Relaxed point defects in GeMg9In14S32 (R3m)

Each is one defect in a periodic cell, named by the atoms that it adds and removes. Nearby atoms may have rearranged, and its site needn't be the most stable one. Unless it was free, the lattice is the bulk crystal's, which may come from another functional.

One In vacancy (Ge3In41Mg27S96, charge -3), relaxed in r2SCAN:
167
Lattice="11.429 6.5986 0 11.429 -6.5986 0 3.8097 -2.1995 -24.7816" pbc="T T T"
Ge 11.339 -2.141 -24.726
Mg 7.699 -4.367 -24.091
Mg 15.227 -4.389 -24.062
Mg 11.444 2.122 -24.095
S 9.703 -3.174 -23.372
S 20.791 -3.168 -23.371
S 11.414 -0.208 -23.373
S 16.95 3.379 -23.371
S 15.242 -6.819 -23.348
S 13.152 -3.19 -23.328
S 17.34 -3.19 -23.345
S 19.033 -0.203 -23.349
S 13.502 3.419 -23.348
S 7.592 0.017 -23.157
S 11.416 -6.551 -23.096
S 15.197 -0.008 -23.096
In 13.348 -7.654 -21.734
In 19.146 -4.506 -21.74
In 11.325 -4.251 -21.69
In 5.854 -1.125 -21.741
In 13.158 -1.076 -21.69
In 17.115 -1.133 -21.735
In 20.938 -1.092 -21.729
In 15.228 2.214 -21.731
S 13.227 -5.523 -20.258
S 17.23 -5.547 -20.257
S 3.814 -2.178 -20.347
S 19.037 -2.212 -20.348
S 15.209 -2.088 -20.256
S 22.866 -2.078 -20.259
S 17.043 1.034 -20.26
S 11.441 -2.201 -20.245
S 7.586 -2.148 -20.228
S 21.002 1.037 -20.223
S 9.466 1.1 -20.229
S 13.419 1.092 -20.223
Mg 7.569 -4.356 -19.369
Mg 15.247 -4.401 -19.407
Mg 11.369 2.222 -19.371
In 7.754 -0.077 -18.762
In 11.435 -6.584 -18.65
In 15.233 -0.006 -18.647
Mg 3.853 -2.192 -17.871
Mg 11.479 -2.227 -17.867
Mg 19.066 -2.24 -17.872
S 19.064 -4.561 -17.06
S 5.861 -1.033 -17.059
S 11.433 -4.546 -17.017
S 9.462 -1.062 -17.004
S 21.07 -1.051 -17.04
S 13.465 -1.03 -17.016
S 17.057 -1.046 -17.048
S 24.672 -1.048 -17.049
S 15.257 2.076 -17.039
S 15.239 -4.398 -16.946
S 11.454 2.198 -16.918
S 19.061 2.179 -16.916
In 13.347 -5.512 -15.51
In 17.168 -5.516 -15.545
In 7.629 -2.197 -15.521
In 15.259 -2.206 -15.514
In 22.871 -2.208 -15.509
In 9.528 1.09 -15.523
In 13.351 1.1 -15.49
In 17.156 1.093 -15.506
In 20.957 1.083 -15.49
S 7.628 -0.006 -14.073
S 15.257 -0.004 -14.072
S 22.869 -0.016 -14.073
S 15.252 -6.48 -14.006
S 5.827 -3.362 -13.995
S 9.422 -3.368 -13.986
S 13.447 -3.366 -14.001
S 17.047 -3.374 -14.01
S 21.064 -3.365 -13.997
S 11.439 0.121 -13.986
S 19.052 0.109 -13.984
S 13.241 3.238 -13.986
Mg 3.822 -2.197 -13.152
Mg 11.434 -2.204 -13.156
Mg 19.051 -2.214 -13.154
In 7.622 -4.395 -12.352
In 15.245 -4.403 -12.364
In 11.425 2.195 -12.354
Mg 7.621 -0.001 -11.592
Mg 15.242 0.002 -11.583
Mg 22.858 -0.003 -11.584
S 9.42 -5.438 -10.777
S 13.442 -5.437 -10.787
S 7.622 -2.322 -10.779
S 15.24 -2.325 -10.788
S 5.61 1.161 -10.783
S 9.629 1.16 -10.778
S 13.23 1.161 -10.778
S 17.252 1.164 -10.777
S 11.427 4.273 -10.782
S 3.809 -2.198 -10.706
S 11.43 -2.199 -10.708
S 19.048 -2.2 -10.708
In 5.7 -3.288 -9.223
In 9.541 -3.29 -9.222
In 13.318 -3.291 -9.229
In 17.158 -3.291 -9.228
In 3.809 -0.018 -9.227
In 11.43 -0.019 -9.224
In 19.049 -0.018 -9.224
In 9.506 3.306 -9.224
In 13.348 3.308 -9.224
S 7.619 -4.399 -7.836
S 15.237 -4.399 -7.84
S 11.428 2.197 -7.837
S 11.431 -4.261 -7.732
S 2.022 -1.168 -7.735
S 5.595 -1.167 -7.736
S 9.643 -1.168 -7.735
S 13.217 -1.171 -7.735
S 17.26 -1.168 -7.737
S 20.834 -1.17 -7.735
S 7.617 2.336 -7.736
S 15.239 2.339 -7.733
Mg 15.238 0.003 -7.05
Mg 11.427 -6.599 -7.05
Mg 7.619 0 -7.045
Mg 3.812 -2.196 -6.177
Mg 11.43 -2.199 -6.175
Mg 19.046 -2.201 -6.18
Mg 7.62 -4.385 -5.374
Mg 15.242 -4.4 -5.376
Mg 11.418 2.195 -5.375
S 5.619 -3.239 -4.576
S 9.619 -3.234 -4.574
S 13.244 -3.245 -4.568
S 17.239 -3.241 -4.581
S 3.807 -0.109 -4.582
S 11.424 -0.112 -4.576
S 19.046 -0.098 -4.585
S 9.423 3.354 -4.579
S 13.416 3.353 -4.582
S 11.422 -6.595 -4.529
S 7.615 0.003 -4.538
S 15.232 0.009 -4.529
In 17.15 -1.096 -3.16
In 20.938 -1.103 -3.151
In 13.336 5.495 -3.159
In 11.417 -4.383 -3.144
In 5.714 -1.096 -3.128
In 9.52 -1.093 -3.121
In 13.317 -1.095 -3.146
In 7.617 2.197 -3.132
In 15.234 2.219 -3.148
S 11.438 -2.203 -1.688
S 19.04 -2.185 -1.715
S 15.223 4.4 -1.711
S 13.122 -5.618 -1.499
S 7.623 -1.966 -1.497
S 15.239 -1.955 -1.497
S 5.872 1.01 -1.504
S 9.33 0.983 -1.498
S 13.515 1.002 -1.479
S 16.944 1.007 -1.486
S 21.127 0.995 -1.479
S 11.41 4.623 -1.484
Mg 7.605 -4.358 -0.729
Mg 15.195 -4.373 -0.716
Mg 11.391 2.194 -0.73
Ge 11.426 -6.59 -0.039
Ge 15.234 0 -0.039

One In vacancy (Ge3In41Mg27S96, charge -2, atomic moments summing to 0.6 μB), relaxed in r2SCAN:
167
Lattice="11.429 6.5986 0 11.429 -6.5986 0 3.8097 -2.1995 -24.7816" pbc="T T T"
Ge 11.335 -2.156 -24.754
Mg 7.688 -4.38 -24.103
Mg 15.218 -4.38 -24.068
Mg 11.443 2.139 -24.101
S 9.693 -3.176 -23.378
S 20.788 -3.172 -23.365
S 11.388 -0.21 -23.378
S 16.954 3.384 -23.365
S 15.259 -6.814 -23.348
S 13.141 -3.182 -23.32
S 17.344 -3.208 -23.34
S 19.026 -0.209 -23.345
S 13.506 3.427 -23.343
S 11.421 -6.565 -23.109
S 7.625 0.005 -23.132
S 15.199 -0.008 -23.11
In 13.352 -7.648 -21.734
In 19.141 -4.473 -21.725
In 11.316 -4.278 -21.728
In 5.824 -1.125 -21.746
In 13.168 -1.055 -21.725
In 17.111 -1.137 -21.737
In 20.938 -1.095 -21.735
In 15.229 2.214 -21.735
S 17.242 -5.556 -20.261
S 13.213 -5.5 -20.262
S 3.831 -2.177 -20.334
S 11.397 -2.182 -20.254
S 19.036 -2.212 -20.332
S 15.176 -2.086 -20.261
S 22.872 -2.074 -20.263
S 17.043 1.033 -20.265
S 7.609 -2.142 -20.227
S 21.017 1.036 -20.232
S 9.468 1.09 -20.224
S 13.418 1.084 -20.232
Mg 15.25 -4.404 -19.4
Mg 11.385 2.226 -19.362
Mg 19.015 2.214 -19.364
In 7.745 -0.048 -18.72
In 11.439 -6.589 -18.632
In 15.235 -0.002 -18.632
Mg 3.85 -2.195 -17.848
Mg 11.464 -2.218 -17.837
Mg 19.066 -2.23 -17.85
S 19.071 -4.552 -17.053
S 5.87 -1.041 -17.067
S 13.246 -7.644 -17.046
S 11.438 -4.542 -17.022
S 9.454 -1.057 -17.005
S 21.074 -1.05 -17.038
S 13.463 -1.034 -17.02
S 17.052 -1.046 -17.047
S 15.257 2.073 -17.037
S 15.246 -4.404 -16.949
S 11.453 2.195 -16.917
S 19.063 2.18 -16.92
In 13.353 -5.51 -15.5
In 17.168 -5.516 -15.535
In 7.631 -2.204 -15.504
In 15.261 -2.214 -15.504
In 22.874 -2.211 -15.499
In 9.534 1.093 -15.505
In 13.35 1.097 -15.479
In 17.158 1.094 -15.496
In 20.961 1.083 -15.483
S 7.627 -0.008 -14.077
S 15.257 -0.01 -14.076
S 22.874 -0.015 -14.076
S 15.259 -6.486 -14.009
S 5.828 -3.363 -13.995
S 9.427 -3.372 -13.986
S 13.448 -3.367 -14.001
S 17.056 -3.375 -14.01
S 21.066 -3.364 -13.995
S 11.442 0.116 -13.985
S 19.055 0.109 -13.986
S 13.242 3.237 -13.986
Mg 3.823 -2.201 -13.144
Mg 11.436 -2.207 -13.146
Mg 19.055 -2.212 -13.145
In 15.249 -4.405 -12.359
In 7.624 -4.398 -12.344
In 11.429 2.195 -12.346
Mg 11.432 -6.602 -11.581
Mg 7.622 -0.001 -11.588
Mg 15.243 0 -11.581
S 9.422 -5.439 -10.778
S 13.445 -5.437 -10.788
S 7.623 -2.321 -10.781
S 15.241 -2.326 -10.789
S 5.611 1.16 -10.783
S 9.63 1.159 -10.779
S 13.232 1.16 -10.778
S 17.251 1.163 -10.779
S 11.429 4.273 -10.783
S 3.81 -2.2 -10.702
S 11.428 -2.199 -10.703
S 19.05 -2.199 -10.702
In 5.701 -3.288 -9.223
In 9.54 -3.291 -9.222
In 13.318 -3.289 -9.228
In 17.158 -3.291 -9.227
In 3.809 -0.019 -9.226
In 11.431 -0.018 -9.223
In 19.049 -0.015 -9.223
In 9.508 3.306 -9.223
In 13.348 3.307 -9.223
S 7.619 -4.397 -7.837
S 15.236 -4.399 -7.843
S 11.428 2.198 -7.838
S 11.43 -4.26 -7.731
S 2.021 -1.168 -7.735
S 5.595 -1.167 -7.735
S 9.643 -1.169 -7.735
S 13.216 -1.17 -7.732
S 17.26 -1.166 -7.737
S 20.832 -1.17 -7.734
S 7.617 2.338 -7.735
S 15.239 2.341 -7.733
Mg 11.426 -6.598 -7.057
Mg 7.618 0.001 -7.055
Mg 15.237 0.003 -7.058
Mg 3.81 -2.194 -6.184
Mg 11.426 -2.197 -6.18
Mg 19.044 -2.199 -6.186
Mg 7.619 -4.385 -5.382
Mg 15.239 -4.398 -5.385
Mg 11.417 2.197 -5.383
S 5.618 -3.241 -4.578
S 9.613 -3.232 -4.57
S 13.242 -3.244 -4.567
S 17.234 -3.241 -4.58
S 3.806 -0.105 -4.582
S 11.42 -0.107 -4.571
S 19.045 -0.095 -4.582
S 9.424 3.355 -4.578
S 13.413 3.353 -4.582
S 11.421 -6.59 -4.528
S 7.613 0.005 -4.538
S 15.229 0.007 -4.529
In 11.416 -4.379 -3.152
In 1.908 -1.102 -3.169
In 13.315 -1.097 -3.153
In 17.149 -1.096 -3.167
In 20.936 -1.102 -3.161
In 15.231 2.218 -3.16
In 5.711 -1.1 -3.145
In 9.518 -1.09 -3.13
In 7.615 2.202 -3.146
S 11.43 -2.199 -1.689
S 19.039 -2.184 -1.717
S 15.222 4.4 -1.717
S 9.703 -5.603 -1.476
S 13.127 -5.614 -1.491
S 7.619 -1.964 -1.494
S 15.237 -1.961 -1.489
S 5.874 1.003 -1.504
S 9.317 0.985 -1.488
S 13.515 0.997 -1.477
S 16.94 1.004 -1.486
S 11.412 4.625 -1.485
Mg 11.391 2.194 -0.75
Mg 7.604 -4.364 -0.746
Mg 15.213 -4.384 -0.724
Ge 11.425 -6.594 -0.056
Ge 15.234 0.001 -0.054

One interstitial Mg atom (Ge3In42Mg28S96, charge +2), relaxed in r2SCAN:
169
Lattice="11.429 6.5986 0 11.429 -6.5986 0 3.8097 -2.1995 -24.7816" pbc="T T T"
Mg 15.23 -4.406 -24.075
Mg 11.427 2.202 -24.073
Mg 19.045 2.196 -24.073
S 9.706 -3.185 -23.355
S 13.141 -3.19 -23.355
S 17.322 -3.199 -23.354
S 20.759 -3.195 -23.356
S 11.427 -0.214 -23.355
S 19.035 -0.222 -23.358
S 15.238 -6.814 -23.314
S 13.515 3.399 -23.311
S 16.963 3.398 -23.31
S 7.621 0.002 -23.119
S 15.235 -0.01 -23.119
S 22.848 0.001 -23.129
In 11.42 -4.388 -21.746
In 19.046 -4.391 -21.733
In 5.714 -1.105 -21.71
In 9.533 -1.096 -21.734
In 13.323 -1.107 -21.733
In 17.141 -1.116 -21.733
In 20.933 -1.105 -21.749
In 24.762 -1.105 -21.719
In 15.24 2.195 -21.708
S 13.243 -5.541 -20.278
S 11.426 -2.197 -20.326
S 19.039 -2.204 -20.326
S 7.626 -2.097 -20.25
S 15.23 -2.104 -20.255
S 22.843 -2.108 -20.278
S 9.434 1.052 -20.256
S 21.024 1.052 -20.284
S 15.24 4.392 -20.311
S 17.236 -5.55 -20.249
S 13.42 1.037 -20.247
S 17.052 1.033 -20.249
Mg 15.235 -4.406 -19.384
Mg 11.429 2.198 -19.382
Mg 19.04 2.198 -19.384
In 22.847 0 -18.667
In 7.624 0 -18.61
In 15.234 -0.015 -18.607
Mg 11.427 -2.182 -17.845
Mg 19.025 -2.217 -17.845
Mg 15.26 4.383 -17.833
S 11.426 -4.516 -17.11
S 21.043 -1.045 -17.113
S 24.667 -1.046 -17.113
S 19.056 -4.532 -17.028
S 13.446 -1.054 -17.027
S 5.823 -1.031 -17.027
S 9.412 -1.045 -17.03
S 17.035 -1.04 -17.029
S 15.231 2.063 -17.034
S 15.269 -4.388 -16.947
S 11.431 2.156 -16.946
S 19.015 2.211 -16.947
In 13.373 -5.488 -15.602
In 22.859 -2.246 -15.609
In 20.915 1.116 -15.601
In 17.151 -5.501 -15.481
In 7.613 -2.198 -15.485
In 15.244 -2.203 -15.482
In 9.523 1.084 -15.483
In 13.342 1.081 -15.484
In 17.132 1.093 -15.489
S 22.858 -0.008 -14.322
S 7.617 -0.006 -14.068
S 15.24 -0.012 -14.066
S 15.215 -6.479 -13.998
S 9.423 -3.388 -14.004
S 13.433 -3.392 -14.002
S 17.062 -3.352 -13.999
S 21.081 -3.351 -14.007
S 11.433 0.1 -13.996
S 19.067 0.124 -14.004
S 13.209 3.247 -14.008
S 17.231 3.241 -14.003
Mg 11.429 -2.22 -13.148
Mg 19.07 -2.195 -13.143
Mg 15.222 4.398 -13.145
In 15.255 -4.396 -12.397
In 11.431 2.187 -12.392
In 19.035 2.2 -12.397
Mg 11.435 -6.586 -12.009
Mg 7.618 -0.001 -11.588
Mg 15.239 -0.004 -11.587
S 9.541 -5.506 -10.784
S 13.322 -5.509 -10.777
S 7.627 -2.348 -10.8
S 15.231 -2.35 -10.796
S 5.584 1.165 -10.794
S 9.646 1.176 -10.797
S 13.214 1.178 -10.797
S 17.273 1.165 -10.796
S 11.431 4.42 -10.785
S 3.789 -2.187 -10.682
S 11.428 -2.219 -10.685
S 19.07 -2.187 -10.679
Mg 22.854 -0.006 -9.252
In 9.522 -3.27 -9.245
In 13.333 -3.272 -9.237
In 17.161 -3.291 -9.22
In 3.838 -0.015 -9.233
In 11.429 -0.019 -9.223
In 19.022 -0.011 -9.237
In 9.504 3.281 -9.241
In 13.358 3.281 -9.242
In 17.126 3.307 -9.222
S 7.638 -4.409 -7.863
S 15.217 -4.412 -7.861
S 11.43 2.22 -7.863
S 11.429 -4.437 -7.785
S 20.987 -1.083 -7.787
S 13.301 5.515 -7.785
S 5.566 -1.171 -7.718
S 9.653 -1.196 -7.727
S 13.199 -1.196 -7.722
S 17.294 -1.167 -7.721
S 7.639 2.363 -7.722
S 15.221 2.359 -7.723
Mg 7.618 0 -7.066
Mg 15.237 -0.003 -7.066
Mg 11.436 -6.594 -6.553
Mg 11.422 -2.201 -6.152
Mg 19.05 -2.2 -6.148
Mg 15.235 4.394 -6.149
Mg 15.219 -4.413 -5.383
Mg 11.425 2.214 -5.385
Mg 19.059 2.187 -5.386
S 9.632 -3.272 -4.565
S 13.214 -3.274 -4.567
S 17.218 -3.258 -4.586
S 3.776 -0.118 -4.563
S 11.423 -0.097 -4.587
S 19.075 -0.117 -4.562
S 17.06 3.341 -4.583
S 9.437 3.378 -4.561
S 13.412 3.378 -4.563
S 7.615 -0.004 -4.549
S 15.235 -0.006 -4.548
S 22.853 -0.006 -4.248
In 5.711 -1.111 -3.183
In 9.525 -1.102 -3.184
In 13.323 -1.104 -3.189
In 17.14 -1.112 -3.184
In 7.607 2.198 -3.185
In 15.24 2.198 -3.183
In 11.423 -4.34 -3.038
In 20.892 -1.137 -3.034
In 13.385 5.461 -3.038
S 11.423 -2.157 -1.687
S 19.001 -2.23 -1.685
S 15.278 4.369 -1.686
S 7.623 -1.976 -1.497
S 15.224 -1.98 -1.5
S 5.901 0.977 -1.498
S 9.32 0.989 -1.5
S 13.527 0.986 -1.499
S 16.943 0.974 -1.5
S 13.148 -5.61 -1.405
S 21.131 0.989 -1.403
S 11.426 4.603 -1.403
Mg 15.253 -4.392 -0.751
Mg 11.425 2.169 -0.75
Mg 19.021 2.206 -0.759
Ge 7.615 0 -0.09
Ge 15.227 -0.008 -0.09
Ge 11.428 6.592 -0.01

One interstitial Ge atom (Ge4In42Mg27S96, charge +4), loosely relaxed in r2SCAN:
169
Lattice="11.429 6.5986 0 11.429 -6.5986 0 3.8097 -2.1995 -24.7816" pbc="T T T"
Mg 7.62 -4.353 -24.127
Mg 15.23 -4.359 -24.044
Mg 11.435 2.238 -24.046
S 5.535 -3.166 -23.354
S 9.701 -3.164 -23.35
S 19.049 -0.172 -23.355
S 15.25 -6.787 -23.339
S 13.132 -3.162 -23.329
S 17.333 -3.154 -23.342
S 20.763 -3.153 -23.341
S 11.415 -0.187 -23.335
S 13.533 3.436 -23.333
S 11.437 -6.574 -23.111
S 7.619 0.031 -23.113
S 15.231 0.02 -23.11
In 13.343 -7.682 -21.71
In 11.426 -4.374 -21.708
In 19.047 -4.367 -21.71
In 5.712 -1.08 -21.713
In 9.522 -1.077 -21.706
In 13.324 -1.085 -21.704
In 17.146 -1.077 -21.716
In 20.951 -1.073 -21.714
In 15.24 2.224 -21.712
S 13.251 -5.533 -20.251
S 17.227 -5.53 -20.252
S 3.818 -2.185 -20.316
S 11.42 -2.184 -20.314
S 19.051 -2.172 -20.322
S 7.612 -2.088 -20.261
S 15.238 -2.093 -20.259
S 22.863 -2.089 -20.262
S 9.428 1.07 -20.251
S 13.421 1.065 -20.255
S 17.053 1.068 -20.257
S 9.621 -5.534 -20.248
Mg 7.622 -4.39 -19.377
Mg 15.238 -4.387 -19.351
Mg 11.427 2.21 -19.374
In 11.45 -6.603 -18.616
In 7.601 0.004 -18.619
In 15.239 0.002 -18.624
Mg 11.421 -2.207 -17.829
Mg 19.057 -2.205 -17.835
Mg 15.243 4.382 -17.834
S 13.444 -1.057 -17.059
S 17.036 -1.056 -17.06
S 21.078 -1.055 -17.062
S 9.402 -1.049 -17.061
S 11.445 -4.532 -17.037
S 19.037 -4.529 -17.035
S 24.67 -1.052 -17.03
S 5.814 -1.048 -17.034
S 15.241 2.06 -17.033
S 15.243 -4.424 -16.912
S 11.426 2.182 -16.946
S 19.058 2.183 -16.948
In 13.336 -5.522 -15.495
In 17.148 -5.522 -15.493
In 7.623 -2.221 -15.526
In 15.241 -2.217 -15.535
In 22.861 -2.223 -15.526
In 9.517 1.079 -15.537
In 13.324 1.064 -15.525
In 17.159 1.066 -15.528
In 20.965 1.075 -15.541
S 7.619 -0.029 -14.084
S 15.241 -0.041 -14.109
S 22.864 -0.029 -14.086
S 15.24 -6.495 -13.951
S 9.421 -3.388 -14.011
S 13.44 -3.372 -13.987
S 17.042 -3.37 -13.987
S 21.057 -3.383 -14.012
S 11.405 0.068 -14.045
S 19.077 0.074 -14.043
S 13.202 3.188 -14.009
S 17.282 3.188 -14.009
Mg 15.242 4.329 -13.356
Mg 11.416 -2.229 -13.192
Mg 19.064 -2.225 -13.191
In 15.242 -4.365 -12.42
In 11.37 2.12 -12.44
In 19.106 2.122 -12.434
Mg 15.237 -0.17 -11.661
Mg 7.645 -0.072 -11.627
Mg 22.833 -0.073 -11.63
S 13.167 0.922 -10.908
S 17.306 0.92 -10.908
S 13.422 -5.474 -10.766
S 7.534 -2.391 -10.755
S 5.623 1.122 -10.763
S 9.623 1.124 -10.776
S 20.857 1.123 -10.775
S 15.239 4.099 -10.844
S 11.516 4.205 -10.757
S 15.238 -2.454 -10.664
S 11.346 -2.27 -10.729
S 19.129 -2.27 -10.727
In 3.805 -0.295 -9.838
In 13.333 2.937 -9.464
In 17.145 2.934 -9.464
In 13.19 -3.291 -9.264
In 17.284 -3.293 -9.263
In 9.487 -3.342 -9.224
In 11.355 -0.1 -9.246
In 19.119 -0.098 -9.249
In 9.56 3.256 -9.224
S 11.499 2.168 -7.85
S 15.24 2.197 -7.925
S 18.977 2.168 -7.849
S 11.403 -4.244 -7.706
S 9.587 -1.205 -7.733
S 13.184 -1.212 -7.742
S 17.291 -1.212 -7.744
S 20.887 -1.203 -7.735
S 7.644 2.355 -7.706
S 2.161 -0.988 -7.636
S 5.457 -0.99 -7.637
S 15.237 -4.294 -7.514
Mg 11.355 -6.532 -6.973
Mg 15.238 -0.121 -7.035
Mg 7.691 0.067 -6.972
Ge 3.81 0.24 -6.774
Mg 11.369 -2.144 -6.152
Mg 19.106 -2.142 -6.153
Mg 15.236 3.889 -6.227
Mg 7.633 -4.347 -5.377
Mg 11.415 2.252 -5.379
Mg 15.238 -3.895 -5.058
S 5.61 -3.176 -4.597
S 11.402 -0.028 -4.571
S 19.075 -0.028 -4.57
S 3.81 0.233 -4.557
S 13.437 3.421 -4.595
S 11.445 -6.535 -4.493
S 9.591 -3.192 -4.537
S 13.119 -3.111 -4.509
S 17.359 -3.113 -4.509
S 7.605 0.064 -4.491
S 15.241 0.056 -4.528
S 9.456 3.408 -4.539
In 11.381 -4.317 -3.064
In 5.828 -1.105 -3.087
In 9.547 -1.045 -3.128
In 13.286 -0.986 -3.107
In 17.193 -0.991 -3.105
In 20.932 -1.045 -3.13
In 15.241 2.243 -3.11
In 7.668 2.281 -3.064
In 13.223 5.493 -3.088
S 3.811 -2.077 -1.787
S 11.413 -2.119 -1.653
S 19.066 -2.121 -1.654
S 13.151 -5.573 -1.489
S 15.24 -1.908 -1.486
S 5.897 1.026 -1.488
S 13.532 1.069 -1.465
S 16.948 1.069 -1.466
S 9.729 -5.579 -1.449
S 7.642 -1.954 -1.447
S 9.318 1.018 -1.448
S 11.407 4.643 -1.45
Mg 7.638 -4.376 -0.729
Mg 15.238 -4.331 -0.731
Mg 11.411 2.221 -0.729
Ge 11.439 -6.565 -0.011
Ge 7.605 0.035 -0.007
Ge 15.241 0.035 -0.02

One interstitial Ge atom (Ge4In42Mg27S96, charge +2), relaxed in r2SCAN:
169
Lattice="11.429 6.5986 0 11.429 -6.5986 0 3.8097 -2.1995 -24.7816" pbc="T T T"
Mg 7.632 -4.397 -24.097
Mg 15.251 -4.401 -24.095
Mg 11.444 2.2 -24.101
S 9.722 -3.188 -23.368
S 13.159 -3.192 -23.365
S 17.341 -3.189 -23.367
S 20.782 -3.188 -23.368
S 11.441 -0.215 -23.373
S 19.058 -0.216 -23.372
S 15.249 -6.81 -23.339
S 5.545 -3.192 -23.332
S 13.527 3.407 -23.335
S 11.437 -6.589 -23.138
S 7.632 0.009 -23.138
S 15.251 0.002 -23.14
In 9.543 -1.094 -21.755
In 13.339 -1.101 -21.752
In 17.159 -1.102 -21.752
In 20.952 -1.094 -21.755
In 13.345 -7.693 -21.731
In 11.435 -4.381 -21.747
In 19.061 -4.379 -21.749
In 5.72 -1.095 -21.73
In 15.25 2.207 -21.732
S 9.615 -5.541 -20.273
S 13.25 -5.538 -20.268
S 17.242 -5.534 -20.275
S 3.815 -2.192 -20.321
S 11.44 -2.186 -20.336
S 19.059 -2.186 -20.332
S 7.632 -2.087 -20.27
S 15.248 -2.091 -20.274
S 22.859 -2.08 -20.264
S 9.449 1.06 -20.282
S 13.425 1.051 -20.277
S 17.069 1.051 -20.273
Mg 7.624 -4.386 -19.386
Mg 15.246 -4.389 -19.386
Mg 11.437 2.214 -19.397
In 11.429 -6.579 -18.634
In 7.63 0.015 -18.643
In 15.244 0.01 -18.644
Mg 11.433 -2.162 -17.851
Mg 3.8 -2.18 -17.837
Mg 19.066 -2.182 -17.846
S 11.428 -4.491 -17.068
S 19.054 -4.508 -17.067
S 5.812 -1.006 -17.071
S 9.414 -1.015 -17.058
S 13.455 -1.018 -17.061
S 17.057 -1.01 -17.071
S 15.243 2.09 -17.068
S 13.218 -7.614 -17.036
S 15.248 -4.374 -16.951
S 21.074 -1.013 -17.037
S 11.434 2.205 -16.966
S 7.617 -4.374 -16.949
In 9.525 -5.461 -15.534
In 13.335 -5.459 -15.537
In 17.149 -5.476 -15.522
In 7.587 -2.164 -15.537
In 15.281 -2.166 -15.539
In 22.865 -2.228 -15.534
In 9.518 1.129 -15.521
In 13.35 1.126 -15.525
In 17.144 1.122 -15.523
S 11.434 -6.536 -14.077
S 7.613 0.022 -14.103
S 15.253 0.022 -14.104
S 15.233 -6.432 -14.009
S 5.779 -3.323 -14.032
S 9.398 -3.303 -14.019
S 13.466 -3.303 -14.022
S 17.093 -3.321 -14.032
S 21.074 -3.338 -14.007
S 11.434 0.153 -14.047
S 19.057 0.168 -14.006
S 13.226 3.259 -14.01
Mg 11.434 -2.115 -13.198
Mg 3.774 -2.151 -13.146
Mg 19.094 -2.151 -13.145
In 7.551 -4.357 -12.425
In 15.322 -4.356 -12.43
In 11.436 2.177 -12.383
Ge 11.436 -4.857 -12.302
Mg 7.619 -0.023 -11.626
Mg 15.256 -0.023 -11.627
S 9.586 -5.488 -10.879
S 13.29 -5.488 -10.88
S 7.616 -2.359 -10.803
S 15.261 -2.359 -10.806
S 5.584 1.136 -10.806
S 9.643 1.102 -10.816
S 13.232 1.102 -10.819
S 17.29 1.134 -10.805
S 11.442 4.232 -10.769
S 11.437 -2.206 -10.728
S 19.07 -2.205 -10.696
S 15.235 4.397 -10.697
Mg 22.874 -0.161 -9.591
In 9.525 -3.291 -9.269
In 13.353 -3.287 -9.27
In 9.55 3.228 -9.279
In 13.331 3.227 -9.281
In 17.186 -3.327 -9.234
In 3.917 -0.082 -9.199
In 18.965 -0.08 -9.203
In 11.439 -0.034 -9.217
In 17.121 3.273 -9.235
S 15.23 -4.456 -7.897
S 11.441 -4.437 -7.886
S 20.994 -1.096 -7.873
S 19.073 2.144 -7.895
S 13.311 5.506 -7.879
S 11.441 2.157 -7.831
S 7.666 2.339 -7.75
S 5.616 -1.22 -7.703
S 9.665 -1.234 -7.744
S 13.217 -1.232 -7.744
S 17.268 -1.218 -7.704
S 15.215 2.34 -7.75
Mg 7.658 -0.014 -7.072
Mg 15.227 -0.013 -7.074
Mg 11.439 -6.588 -6.708
Mg 11.442 -2.25 -6.19
Mg 19.084 -2.229 -6.176
Mg 15.239 4.365 -6.173
Mg 15.245 -4.429 -5.41
Mg 11.445 2.177 -5.38
Mg 19.076 2.169 -5.409
S 9.647 -3.29 -4.592
S 13.243 -3.29 -4.595
S 17.242 -3.276 -4.601
S 3.798 -0.138 -4.604
S 11.446 -0.133 -4.605
S 19.092 -0.138 -4.602
S 7.641 -0.017 -4.56
S 15.25 -0.015 -4.561
S 17.08 3.323 -4.601
S 9.459 3.36 -4.584
S 13.43 3.361 -4.585
S 22.876 -0.016 -4.359
In 5.728 -1.122 -3.205
In 9.55 -1.123 -3.198
In 13.343 -1.123 -3.2
In 17.162 -1.122 -3.207
In 7.634 2.188 -3.196
In 15.258 2.191 -3.195
In 11.447 -4.369 -3.09
In 20.93 -1.136 -3.088
In 13.391 5.462 -3.091
S 3.858 -2.227 -1.712
S 11.446 -2.186 -1.709
S 19.034 -2.228 -1.715
S 7.64 -1.984 -1.512
S 15.25 -1.984 -1.512
S 5.921 0.97 -1.515
S 9.346 0.978 -1.512
S 13.547 0.979 -1.513
S 16.968 0.971 -1.515
S 13.164 -5.618 -1.446
S 21.153 0.981 -1.445
S 11.444 4.607 -1.44
Mg 7.618 -4.398 -0.773
Mg 15.27 -4.399 -0.773
Mg 11.446 2.173 -0.773
Ge 7.636 -0.005 -0.104
Ge 15.254 -0.007 -0.104
Ge 0.013 -0.006 -0.042
